Relaxed structures from a DFT study of these cases:
- bis(diethylamino)silane adsorbed on a full inhibitor layer of aniline (bound by aniline → C6H6N* + ½ H2; 1.9 per nm²) on bare Ru(0001)
- the reaction SiH2(NEt2)2 → SiH(NEt2)2* + H* (SiH2(NEt2)2 = bis(diethylamino)silane) at a full inhibitor layer of aniline (bound by aniline → C6H6N* + ½ H2; 1.9 per nm²) on bare Ru(0001)
- the reaction SiH2(NEt2)2 → SiH(NEt2)2* + H* (SiH2(NEt2)2 = bis(diethylamino)silane) at a full inhibitor layer of aniline (bound by aniline → C6H6N* + ½ H2; 1.9 per nm²), less one molecule per cell, on bare Ru(0001)

They can include metastable forms and reference structures, such as a clean host or a free molecule. Learned potentials proposed many of the starting structures, and made any amorphous part.

A slab (C26H40N5Ru100Si), relaxed in r2SCAN+rVV10 with the first 50 atoms held:
172
Lattice="13.485 0 0 -6.7425 11.6784 0 0 0 27.5" pbc="T T F"
Ru 0 1.557 6
Ru 2.697 1.557 6
Ru 5.394 1.557 6
Ru 8.091 1.557 6
Ru 10.788 1.557 6
Ru -1.349 3.893 6
Ru 1.348 3.893 6
Ru 4.045 3.893 6
Ru 6.742 3.893 6
Ru 9.439 3.893 6
Ru -2.697 6.229 6
Ru 0 6.229 6
Ru 2.697 6.229 6
Ru 5.394 6.229 6
Ru 8.091 6.229 6
Ru -4.046 8.564 6
Ru -1.349 8.564 6
Ru 1.348 8.564 6
Ru 4.045 8.564 6
Ru 6.742 8.564 6
Ru -5.394 10.9 6
Ru -2.697 10.9 6
Ru 0 10.9 6
Ru 2.697 10.9 6
Ru 5.394 10.9 6
Ru 1.348 0.779 8.126
Ru 4.045 0.779 8.126
Ru 6.742 0.779 8.126
Ru 9.439 0.779 8.126
Ru 12.136 0.779 8.126
Ru 0 3.114 8.126
Ru 2.697 3.114 8.126
Ru 5.394 3.114 8.126
Ru 8.091 3.114 8.126
Ru 10.788 3.114 8.126
Ru -1.349 5.45 8.126
Ru 1.348 5.45 8.126
Ru 4.045 5.45 8.126
Ru 6.742 5.45 8.126
Ru 9.439 5.45 8.126
Ru -2.697 7.786 8.126
Ru 0 7.786 8.126
Ru 2.697 7.786 8.126
Ru 5.394 7.786 8.126
Ru 8.091 7.786 8.126
Ru -4.046 10.121 8.126
Ru -1.349 10.121 8.126
Ru 1.348 10.121 8.126
Ru 4.045 10.121 8.126
Ru 6.742 10.121 8.126
Ru 2.683 1.563 10.238
Ru -1.351 3.9 10.224
Ru 1.347 3.907 10.243
Ru 4.054 3.892 10.241
Ru 6.748 3.878 10.247
Ru 9.441 3.896 10.243
Ru 5.4 6.228 10.23
Ru -1.351 8.554 10.232
Ru 4.046 8.563 10.234
Ru 6.74 8.563 10.248
Ru -2.701 10.902 10.217
Ru -0.009 1.548 10.259
Ru 8.104 1.547 10.263
Ru 10.797 1.541 10.258
Ru 5.395 1.55 10.254
Ru -2.702 6.236 10.259
Ru 0.002 6.219 10.262
Ru 2.694 6.237 10.267
Ru 8.086 6.233 10.267
Ru -4.046 8.562 10.26
Ru 1.355 8.579 10.264
Ru -5.389 10.904 10.256
Ru 0.005 10.909 10.265
Ru 2.697 10.904 10.255
Ru 5.386 10.903 10.265
Ru 12.175 0.742 12.301
Ru 1.339 0.779 12.298
Ru 4.02 0.836 12.308
Ru 6.746 0.803 12.335
Ru 0.036 3.102 12.298
Ru 2.703 3.128 12.26
Ru 5.407 3.126 12.288
Ru 8.13 3.094 12.267
Ru 10.795 3.125 12.312
Ru 4.056 5.445 12.331
Ru 6.798 5.371 12.347
Ru 9.463 5.46 12.284
Ru -2.685 7.798 12.285
Ru 0.032 7.812 12.272
Ru 2.656 7.805 12.284
Ru 5.41 7.776 12.304
Ru -4.058 10.124 12.316
Ru -1.329 10.097 12.3
Ru 1.345 10.094 12.303
Ru 6.732 10.148 12.286
Ru 9.452 0.793 12.435
Ru -1.367 5.517 12.361
Ru 1.375 5.471 12.353
Ru 8.099 7.78 12.353
Ru 4.051 10.097 12.47
H 4.081 9.512 14.01
H 9.428 0.948 14.186
C -1.221 2.683 14.343
C 2.855 0.088 14.387
C 5.346 0.065 14.394
C 4.101 0.802 14.436
N 6.518 0.762 14.441
C 0.051 3.35 14.414
C 11.024 3.403 14.441
C 5.78 4.529 14.399
C -2.403 4.841 14.443
C 0.088 4.801 14.447
C 4.356 6.533 14.439
C 6.842 6.791 14.438
C 5.523 7.392 14.419
C -2.711 9.613 14.42
C -1.437 10.286 14.425
C 4.464 5.119 14.473
N 1.298 5.416 14.507
C 6.956 5.352 14.49
C -1.158 5.54 14.509
N 7.926 7.625 14.489
C -3.943 10.334 14.469
Si 3.42 11.123 14.496
H 12.228 1.632 14.618
H 7.275 0.114 14.672
H 1.952 0.639 14.662
H 5.899 3.475 14.667
H 10.183 5.381 14.742
H -2.731 8.561 14.711
H 2.173 8.566 14.736
H 6.091 10.298 14.651
H 3.627 4.542 14.848
H 1.16 6.398 14.752
H 3.42 6.963 14.771
H 8.749 7.089 14.767
H -4.83 9.832 14.833
H -0.576 9.774 14.836
H 4.131 1.802 14.857
H 0.899 2.84 14.862
H 10.168 2.914 14.892
H 7.882 4.915 14.856
H -1.122 6.553 14.9
H 5.455 8.345 14.926
N 2.041 10.497 15.472
H -6.656 11.658 15.458
C 6.042 10.897 15.572
N 4.73 11.538 15.622
C 1.905 9.055 15.68
H 0.843 8.811 15.828
H 8.363 0.644 16.401
H 7.305 9.462 16.562
H -0.541 11.077 16.648
H -1.019 2.441 16.699
H 3.777 8.598 16.669
C 1.643 11.262 16.675
H 10.359 1.202 16.77
C 2.707 8.462 16.832
C 6.386 10.015 16.769
C 11.268 0.609 16.872
H 2.512 7.39 16.914
H 5.601 9.284 16.966
C 12.384 1.554 17.322
C 0.304 10.906 17.309
H -0.123 1.073 17.357
H 2.4 11.155 17.457
H 0.27 9.871 17.654
H 6.533 10.594 17.681
H 4.349 11.583 17.697
H 2.451 8.919 17.789
H 0.171 11.543 18.186
H 12.152 1.884 18.337

A slab (C26H40N5Ru100Si), relaxed in r2SCAN+rVV10 with the first 50 atoms held:
172
Lattice="13.485 0 0 -6.7425 11.6784 0 0 0 27.5" pbc="T T F"
Ru 0 1.557 6
Ru 2.697 1.557 6
Ru 5.394 1.557 6
Ru 8.091 1.557 6
Ru 10.788 1.557 6
Ru -1.349 3.893 6
Ru 1.348 3.893 6
Ru 4.045 3.893 6
Ru 6.742 3.893 6
Ru 9.439 3.893 6
Ru -2.697 6.229 6
Ru 0 6.229 6
Ru 2.697 6.229 6
Ru 5.394 6.229 6
Ru 8.091 6.229 6
Ru -4.046 8.564 6
Ru -1.349 8.564 6
Ru 1.348 8.564 6
Ru 4.045 8.564 6
Ru 6.742 8.564 6
Ru -5.394 10.9 6
Ru -2.697 10.9 6
Ru 0 10.9 6
Ru 2.697 10.9 6
Ru 5.394 10.9 6
Ru 1.348 0.779 8.126
Ru 4.045 0.779 8.126
Ru 6.742 0.779 8.126
Ru 9.439 0.779 8.126
Ru 12.136 0.779 8.126
Ru 0 3.114 8.126
Ru 2.697 3.114 8.126
Ru 5.394 3.114 8.126
Ru 8.091 3.114 8.126
Ru 10.788 3.114 8.126
Ru -1.349 5.45 8.126
Ru 1.348 5.45 8.126
Ru 4.045 5.45 8.126
Ru 6.742 5.45 8.126
Ru 9.439 5.45 8.126
Ru -2.697 7.786 8.126
Ru 0 7.786 8.126
Ru 2.697 7.786 8.126
Ru 5.394 7.786 8.126
Ru 8.091 7.786 8.126
Ru -4.046 10.121 8.126
Ru -1.349 10.121 8.126
Ru 1.348 10.121 8.126
Ru 4.045 10.121 8.126
Ru 6.742 10.121 8.126
Ru 2.686 1.563 10.239
Ru -1.35 3.9 10.224
Ru 1.347 3.907 10.241
Ru 4.053 3.892 10.24
Ru 6.744 3.881 10.244
Ru 9.444 3.899 10.241
Ru 5.399 6.229 10.233
Ru -1.351 8.555 10.23
Ru 4.049 8.556 10.231
Ru -2.699 10.904 10.217
Ru 8.103 1.549 10.263
Ru 10.798 1.548 10.255
Ru -0.005 1.552 10.257
Ru 5.397 1.552 10.255
Ru -2.701 6.238 10.259
Ru 0.002 6.22 10.263
Ru 2.698 6.233 10.264
Ru 8.087 6.237 10.266
Ru -4.046 8.562 10.261
Ru 1.351 8.576 10.259
Ru 6.742 8.562 10.25
Ru -5.386 10.906 10.255
Ru 0.002 10.911 10.263
Ru 2.702 10.904 10.26
Ru 5.394 10.904 10.252
Ru 12.178 0.74 12.296
Ru 1.34 0.778 12.296
Ru 4.022 0.835 12.312
Ru 6.749 0.804 12.338
Ru 0.039 3.103 12.298
Ru 2.704 3.128 12.259
Ru 5.407 3.135 12.29
Ru 8.128 3.096 12.262
Ru 10.794 3.125 12.316
Ru 6.804 5.374 12.337
Ru 9.467 5.463 12.281
Ru -2.684 7.798 12.288
Ru 0.033 7.809 12.27
Ru 2.631 7.792 12.293
Ru 5.422 7.763 12.342
Ru -4.057 10.123 12.317
Ru -1.33 10.096 12.303
Ru 1.343 10.103 12.303
Ru 6.729 10.151 12.286
Ru 9.453 0.785 12.415
Ru 4.055 5.447 12.354
Ru -1.364 5.513 12.362
Ru 1.379 5.468 12.351
Ru 8.094 7.776 12.357
Ru 4.032 10.152 12.393
H 4.054 8.684 13.277
H 9.481 0.884 14.192
C 2.876 0.073 14.392
C 5.368 0.053 14.4
C 4.121 0.789 14.442
N 6.539 0.752 14.449
C -1.22 2.665 14.352
C 0.054 3.329 14.416
C 11.028 3.387 14.446
C 5.866 4.413 14.402
C -2.395 4.826 14.444
C 0.096 4.78 14.448
C 5.521 7.277 14.447
C -2.685 9.599 14.416
C -1.414 10.275 14.429
C 4.535 4.965 14.494
C 7.013 5.283 14.479
N 1.309 5.391 14.507
C -1.147 5.521 14.51
C 4.38 6.369 14.481
C 6.858 6.718 14.451
N 7.922 7.582 14.491
C -3.92 10.318 14.466
Si 3.458 11.068 14.49
H 12.229 1.612 14.621
H 6.071 10.179 14.627
H 7.297 0.106 14.677
H 1.974 0.623 14.671
H 6.025 3.366 14.677
H -2.704 8.545 14.703
H 2.263 8.514 14.74
H 7.959 4.871 14.821
H 10.197 5.37 14.751
H 1.175 6.372 14.757
H 3.439 6.763 14.838
H 8.761 7.067 14.76
H -4.803 9.816 14.842
H -0.551 9.763 14.835
H 4.151 1.787 14.867
H 0.904 2.816 14.858
H 10.171 2.901 14.899
H 3.717 4.354 14.859
H -1.109 6.533 14.906
H 5.422 8.216 14.978
H -6.613 11.538 15.385
N 2.073 10.443 15.466
C 6.071 10.799 15.537
N 4.773 11.468 15.615
C 1.952 8.999 15.673
H 0.889 8.737 15.788
H 8.414 0.586 16.409
H 7.316 9.332 16.5
H -0.971 2.365 16.709
H 3.799 8.571 16.718
C 6.431 9.926 16.737
H -0.501 11.053 16.656
C 1.685 11.203 16.675
H 10.427 1.114 16.806
C 2.728 8.416 16.848
C 11.338 0.52 16.88
H 2.549 7.34 16.919
H 5.627 9.233 16.983
H -0.037 0.987 17.284
C 12.466 1.461 17.311
C 0.344 10.851 17.309
H 2.445 11.085 17.453
H 0.295 9.809 17.627
H 6.642 10.517 17.63
H 4.438 11.484 17.701
H 2.435 8.862 17.8
H 0.224 11.468 18.202
H 12.28 1.761 18.344

A slab (C20H34N4Ru100Si), relaxed in r2SCAN+rVV10 with the first 50 atoms held:
159
Lattice="13.485 0 0 -6.7425 11.6784 0 0 0 25" pbc="T T F"
Ru 0 1.557 6
Ru 2.697 1.557 6
Ru 5.394 1.557 6
Ru 8.091 1.557 6
Ru 10.788 1.557 6
Ru -1.349 3.893 6
Ru 1.348 3.893 6
Ru 4.045 3.893 6
Ru 6.742 3.893 6
Ru 9.439 3.893 6
Ru -2.697 6.229 6
Ru 0 6.229 6
Ru 2.697 6.229 6
Ru 5.394 6.229 6
Ru 8.091 6.229 6
Ru -4.046 8.564 6
Ru -1.349 8.564 6
Ru 1.348 8.564 6
Ru 4.045 8.564 6
Ru 6.742 8.564 6
Ru -5.394 10.9 6
Ru -2.697 10.9 6
Ru 0 10.9 6
Ru 2.697 10.9 6
Ru 5.394 10.9 6
Ru 1.348 0.779 8.126
Ru 4.045 0.779 8.126
Ru 6.742 0.779 8.126
Ru 9.439 0.779 8.126
Ru 12.136 0.779 8.126
Ru 0 3.114 8.126
Ru 2.697 3.114 8.126
Ru 5.394 3.114 8.126
Ru 8.091 3.114 8.126
Ru 10.788 3.114 8.126
Ru -1.349 5.45 8.126
Ru 1.348 5.45 8.126
Ru 4.045 5.45 8.126
Ru 6.742 5.45 8.126
Ru 9.439 5.45 8.126
Ru -2.697 7.786 8.126
Ru 0 7.786 8.126
Ru 2.697 7.786 8.126
Ru 5.394 7.786 8.126
Ru 8.091 7.786 8.126
Ru -4.046 10.121 8.126
Ru -1.349 10.121 8.126
Ru 1.348 10.121 8.126
Ru 4.045 10.121 8.126
Ru 6.742 10.121 8.126
Ru 2.687 1.561 10.236
Ru 8.097 1.552 10.248
Ru 10.797 1.553 10.25
Ru -1.338 3.895 10.241
Ru 1.355 3.9 10.221
Ru 4.059 3.893 10.241
Ru 9.44 3.898 10.241
Ru 5.39 6.229 10.227
Ru -1.349 8.555 10.244
Ru 4.039 8.566 10.239
Ru -2.694 10.897 10.225
Ru 5.396 10.893 10.25
Ru 5.396 1.549 10.256
Ru -0.006 1.56 10.256
Ru 6.74 3.884 10.253
Ru -2.688 6.216 10.277
Ru -0.003 6.214 10.273
Ru 2.7 6.235 10.254
Ru 8.083 6.235 10.274
Ru -4.043 8.56 10.266
Ru 1.348 8.567 10.262
Ru 6.745 8.563 10.251
Ru -5.391 10.9 10.254
Ru -0.004 10.9 10.262
Ru 2.695 10.903 10.259
Ru 9.452 0.744 12.288
Ru 12.133 0.729 12.304
Ru 1.324 0.781 12.312
Ru 4.031 0.826 12.307
Ru 6.771 0.806 12.344
Ru 2.679 3.142 12.281
Ru 5.391 3.111 12.287
Ru 8.109 3.102 12.275
Ru 4.024 5.438 12.338
Ru 6.768 5.409 12.334
Ru 1.348 5.461 12.288
Ru 9.45 5.452 12.282
Ru -2.676 7.759 12.292
Ru 0.039 7.766 12.29
Ru 2.66 7.816 12.307
Ru 5.381 7.828 12.318
Ru -4.044 10.131 12.319
Ru 1.394 10.104 12.292
Ru 4.035 10.152 12.29
Ru 6.72 10.154 12.283
Ru 0.054 3.106 12.383
Ru 10.722 3.092 12.405
Ru -1.34 5.473 12.407
Ru 8.108 7.793 12.359
Ru -1.318 10.082 12.354
H 1.332 2.432 13.426
H 10.312 3.113 14.012
Si -1.33 3.404 14.247
C 2.963 0.027 14.419
C 5.457 0.112 14.44
C 4.176 0.792 14.444
C 5.487 4.844 14.437
C 4.291 6.994 14.429
C 6.782 6.976 14.446
C -2.504 9.616 14.445
H 11.985 0.672 14.49
N 6.592 0.866 14.48
C 6.75 5.526 14.484
C 4.246 5.562 14.488
C 5.533 7.712 14.454
N 7.948 7.682 14.496
C -3.778 10.278 14.471
C -1.268 10.338 14.496
H -0.339 7.676 14.582
H 2.038 0.54 14.684
H 5.486 3.787 14.711
H 10.052 5.235 14.744
H 3.387 7.543 14.699
H -2.487 8.566 14.724
H 7.387 0.295 14.771
H 4.156 1.802 14.841
N -1.361 5.146 14.75
H 0.705 5.367 14.773
H 8.709 7.054 14.753
H 7.611 5.004 14.891
H 3.37 5.073 14.901
H 5.562 8.718 14.859
H -4.638 9.738 14.853
H -0.38 9.867 14.905
H -2.648 6.723 15.232
H 9.723 1.226 15.361
C -2.614 5.637 15.358
C -0.143 5.687 15.397
C 11.858 1 15.544
C -0.122 7.191 15.548
N -1.294 2.411 15.68
H 0.871 7.518 15.862
H 3.494 11.282 15.851
C 10.439 0.671 15.976
H 1.379 3.04 16.037
H 12.585 0.393 16.099
H -0.848 7.554 16.279
H 0.009 5.236 16.384
H 1.127 1.388 16.602
C 0.927 2.437 16.829
C -2.86 5.275 16.815
C -0.573 2.702 16.914
H 10.552 4.194 16.943
H 10.275 0.941 17.022
H 9.682 5.722 17.137
H -0.749 3.736 17.206
H -2.076 5.657 17.473
H -1.011 2.095 17.715
H 1.42 2.674 17.775

A slab (C20H34N4Ru100Si), relaxed in r2SCAN+rVV10 with the first 50 atoms held:
159
Lattice="13.485 0 0 -6.7425 11.6784 0 0 0 25" pbc="T T F"
Ru 0 1.557 6
Ru 2.697 1.557 6
Ru 5.394 1.557 6
Ru 8.091 1.557 6
Ru 10.788 1.557 6
Ru -1.349 3.893 6
Ru 1.348 3.893 6
Ru 4.045 3.893 6
Ru 6.742 3.893 6
Ru 9.439 3.893 6
Ru -2.697 6.229 6
Ru 0 6.229 6
Ru 2.697 6.229 6
Ru 5.394 6.229 6
Ru 8.091 6.229 6
Ru -4.046 8.564 6
Ru -1.349 8.564 6
Ru 1.348 8.564 6
Ru 4.045 8.564 6
Ru 6.742 8.564 6
Ru -5.394 10.9 6
Ru -2.697 10.9 6
Ru 0 10.9 6
Ru 2.697 10.9 6
Ru 5.394 10.9 6
Ru 1.348 0.779 8.126
Ru 4.045 0.779 8.126
Ru 6.742 0.779 8.126
Ru 9.439 0.779 8.126
Ru 12.136 0.779 8.126
Ru 0 3.114 8.126
Ru 2.697 3.114 8.126
Ru 5.394 3.114 8.126
Ru 8.091 3.114 8.126
Ru 10.788 3.114 8.126
Ru -1.349 5.45 8.126
Ru 1.348 5.45 8.126
Ru 4.045 5.45 8.126
Ru 6.742 5.45 8.126
Ru 9.439 5.45 8.126
Ru -2.697 7.786 8.126
Ru 0 7.786 8.126
Ru 2.697 7.786 8.126
Ru 5.394 7.786 8.126
Ru 8.091 7.786 8.126
Ru -4.046 10.121 8.126
Ru -1.349 10.121 8.126
Ru 1.348 10.121 8.126
Ru 4.045 10.121 8.126
Ru 6.742 10.121 8.126
Ru 2.686 1.563 10.238
Ru -1.337 3.896 10.247
Ru 1.352 3.896 10.245
Ru 5.393 6.229 10.228
Ru -1.349 8.557 10.245
Ru 4.042 8.557 10.233
Ru 6.747 8.56 10.245
Ru -5.389 10.903 10.248
Ru -2.699 10.897 10.22
Ru 2.706 10.893 10.222
Ru 5.394 10.901 10.249
Ru 8.101 1.55 10.269
Ru -0.003 1.564 10.252
Ru 5.403 1.556 10.259
Ru 10.792 1.566 10.252
Ru 4.056 3.891 10.254
Ru 6.747 3.886 10.257
Ru 9.452 3.895 10.253
Ru -2.698 6.235 10.257
Ru 0.012 6.234 10.259
Ru 2.702 6.234 10.252
Ru 8.088 6.229 10.268
Ru -4.043 8.561 10.262
Ru 1.346 8.565 10.254
Ru 0.005 10.908 10.265
Ru 12.188 0.745 12.302
Ru 1.313 0.811 12.309
Ru 4.015 0.828 12.287
Ru 0.049 3.123 12.29
Ru 2.654 3.139 12.278
Ru 5.386 3.112 12.297
Ru 1.331 5.447 12.293
Ru 4.024 5.438 12.346
Ru 6.76 5.427 12.325
Ru -1.319 5.486 12.292
Ru 9.475 5.469 12.282
Ru -2.674 7.746 12.3
Ru 0.036 7.774 12.293
Ru 2.65 7.822 12.31
Ru 5.38 7.834 12.309
Ru -4.067 10.124 12.323
Ru -1.327 10.097 12.328
Ru 1.385 10.096 12.286
Ru 4.06 10.125 12.294
Ru 6.725 10.152 12.278
Ru 6.729 0.792 12.353
Ru 9.484 0.769 12.38
Ru 8.115 3.119 12.372
Ru 10.854 3.167 12.367
Ru 8.099 7.785 12.36
H 3.978 11.633 13.405
H 8.15 3.191 14.154
Si 9.325 2.046 14.301
C 2.77 0.004 14.376
C 5.258 0.075 14.405
C 3.988 0.764 14.416
N 6.381 0.847 14.424
C 6.702 7.008 14.44
C 4.213 7.052 14.411
C 5.465 7.759 14.445
C -2.698 9.584 14.446
C 5.379 4.889 14.453
H -1.321 5.581 14.525
C 4.153 5.621 14.501
C 6.65 5.561 14.475
N 7.883 7.689 14.495
C -3.96 10.256 14.476
C -1.454 10.302 14.473
H 1.84 0.523 14.631
N 10.764 3.151 14.61
H 5.369 3.834 14.735
H 9.696 4.939 14.66
H 3.311 7.611 14.669
H -2.681 8.528 14.719
H 7.183 0.365 14.824
H 12.037 1.5 14.765
H 3.976 1.771 14.82
H 8.63 7.046 14.762
H 5.498 8.769 14.839
H -4.83 9.714 14.829
H -0.638 3.04 14.897
H 7.5 5.043 14.903
H 3.258 5.152 14.894
H -0.574 9.824 14.89
H 1.814 10.302 14.996
C 11.947 2.494 15.22
C 10.458 4.437 15.279
C -1.853 5.375 15.468
H 3.737 11.629 15.743
N 8.883 1.321 15.822
H -2.215 6.338 15.837
C 1.968 10.488 16.067
H -1.109 5 16.169
C 9.527 0.08 16.269
H 9.991 4.24 16.255
H 7.761 2.97 16.383
H 2.509 9.625 16.467
H 0.996 10.541 16.56
C 11.941 2.359 16.739
C 8.211 2.095 16.863
H 6.344 0.998 16.96
H -0.696 1.737 17.033
H 11.034 1.881 17.099
H -1.441 3.316 17.249
H 9.779 0.185 17.333
C 7.125 1.352 17.632
H 8.948 2.478 17.592
H 7.531 0.502 18.183
H 6.672 2.027 18.363

A slab (C20H34N4Ru100Si), relaxed in r2SCAN+rVV10 with the first 50 atoms held:
159
Lattice="13.485 0 0 -6.7425 11.6784 0 0 0 25" pbc="T T F"
Ru 0 1.557 6
Ru 2.697 1.557 6
Ru 5.394 1.557 6
Ru 8.091 1.557 6
Ru 10.788 1.557 6
Ru -1.349 3.893 6
Ru 1.348 3.893 6
Ru 4.045 3.893 6
Ru 6.742 3.893 6
Ru 9.439 3.893 6
Ru -2.697 6.229 6
Ru 0 6.229 6
Ru 2.697 6.229 6
Ru 5.394 6.229 6
Ru 8.091 6.229 6
Ru -4.046 8.564 6
Ru -1.349 8.564 6
Ru 1.348 8.564 6
Ru 4.045 8.564 6
Ru 6.742 8.564 6
Ru -5.394 10.9 6
Ru -2.697 10.9 6
Ru 0 10.9 6
Ru 2.697 10.9 6
Ru 5.394 10.9 6
Ru 1.348 0.779 8.126
Ru 4.045 0.779 8.126
Ru 6.742 0.779 8.126
Ru 9.439 0.779 8.126
Ru 12.136 0.779 8.126
Ru 0 3.114 8.126
Ru 2.697 3.114 8.126
Ru 5.394 3.114 8.126
Ru 8.091 3.114 8.126
Ru 10.788 3.114 8.126
Ru -1.349 5.45 8.126
Ru 1.348 5.45 8.126
Ru 4.045 5.45 8.126
Ru 6.742 5.45 8.126
Ru 9.439 5.45 8.126
Ru -2.697 7.786 8.126
Ru 0 7.786 8.126
Ru 2.697 7.786 8.126
Ru 5.394 7.786 8.126
Ru 8.091 7.786 8.126
Ru -4.046 10.121 8.126
Ru -1.349 10.121 8.126
Ru 1.348 10.121 8.126
Ru 4.045 10.121 8.126
Ru 6.742 10.121 8.126
Ru 2.681 1.564 10.247
Ru -1.353 3.887 10.25
Ru 1.364 3.909 10.207
Ru 4.056 3.889 10.249
Ru 2.704 6.238 10.243
Ru 5.392 6.226 10.223
Ru -1.351 8.556 10.243
Ru 4.036 8.566 10.249
Ru -2.696 10.899 10.222
Ru 5.399 10.889 10.232
Ru -0.003 1.563 10.253
Ru 5.396 1.551 10.263
Ru 8.095 1.551 10.264
Ru 10.794 1.567 10.256
Ru 6.741 3.883 10.253
Ru 9.444 3.897 10.26
Ru -2.702 6.229 10.263
Ru 0.009 6.219 10.258
Ru 8.088 6.231 10.27
Ru -4.044 8.56 10.263
Ru 1.346 8.567 10.25
Ru 6.747 8.56 10.255
Ru -5.4 10.908 10.254
Ru -0.005 10.904 10.259
Ru 2.705 10.912 10.253
Ru 9.439 0.75 12.288
Ru 1.344 0.8 12.307
Ru 4.026 0.819 12.315
Ru 2.675 3.124 12.271
Ru 5.388 3.112 12.297
Ru 8.114 3.104 12.284
Ru 4.025 5.436 12.333
Ru 6.767 5.413 12.333
Ru -1.344 5.501 12.31
Ru 1.344 5.467 12.301
Ru 9.473 5.454 12.289
Ru -2.669 7.737 12.306
Ru 0.032 7.756 12.289
Ru 2.648 7.814 12.307
Ru 5.377 7.826 12.309
Ru -4.058 10.129 12.314
Ru -1.32 10.073 12.324
Ru 1.397 10.103 12.283
Ru 4.025 10.135 12.284
Ru 6.732 10.134 12.28
Ru 12.126 0.722 12.399
Ru 6.765 0.784 12.354
Ru 0.03 3.122 12.37
Ru 10.759 3.131 12.394
Ru 8.102 7.792 12.357
H 0.069 4.617 13.386
H 11.934 0.563 14.094
Si -0.898 2.169 14.266
C 4.197 0.692 14.445
C 5.48 4.86 14.441
C 4.245 6.989 14.411
C 6.733 7.019 14.437
C 5.474 7.735 14.443
C -2.585 9.507 14.421
C -3.784 11.649 14.403
C -1.294 11.634 14.436
N 6.608 0.668 14.486
H 8.196 3.117 14.488
C 4.226 5.556 14.482
C 6.725 5.572 14.479
N 7.895 7.729 14.49
C -3.826 10.22 14.462
C -1.324 10.185 14.475
H 7.382 0.046 14.726
H 2.046 0.503 14.666
H 9.821 1.212 14.738
N 10.98 2.957 14.681
H 5.497 3.805 14.724
H 3.328 7.518 14.679
H -2.599 8.444 14.68
H 8.659 7.108 14.762
H -4.708 9.708 14.83
H 4.221 1.689 14.874
H 1.807 2.744 14.938
H -1.505 4.776 14.912
H 3.35 5.06 14.883
H 7.6 5.088 14.891
H 5.478 8.739 14.854
H -0.453 9.666 14.863
H 10.249 4.894 15.07
C 9.933 2.133 15.33
C -2.374 4.274 15.351
C 8.597 2.82 15.474
N 0.044 1.925 15.698
H 6.815 10.856 15.711
H 7.861 2.139 15.898
C 1.343 2.552 15.919
H 8.653 3.715 16.093
H 0.738 4.62 16.128
H 10.272 1.825 16.327
H 1.997 1.845 16.444
H 12.01 0.881 16.675
C 1.288 3.863 16.693
C -6.477 11.316 16.684
C -0.393 1.012 16.753
H -5.396 11.376 16.82
C -2.222 4.225 16.867
H 2.298 4.239 16.875
H -1.427 3.54 17.156
H -1.956 5.221 17.228
H 10.346 3.923 17.373
H 6.612 10.659 17.462
H -0.213 1.467 17.737
H 0.804 3.738 17.664
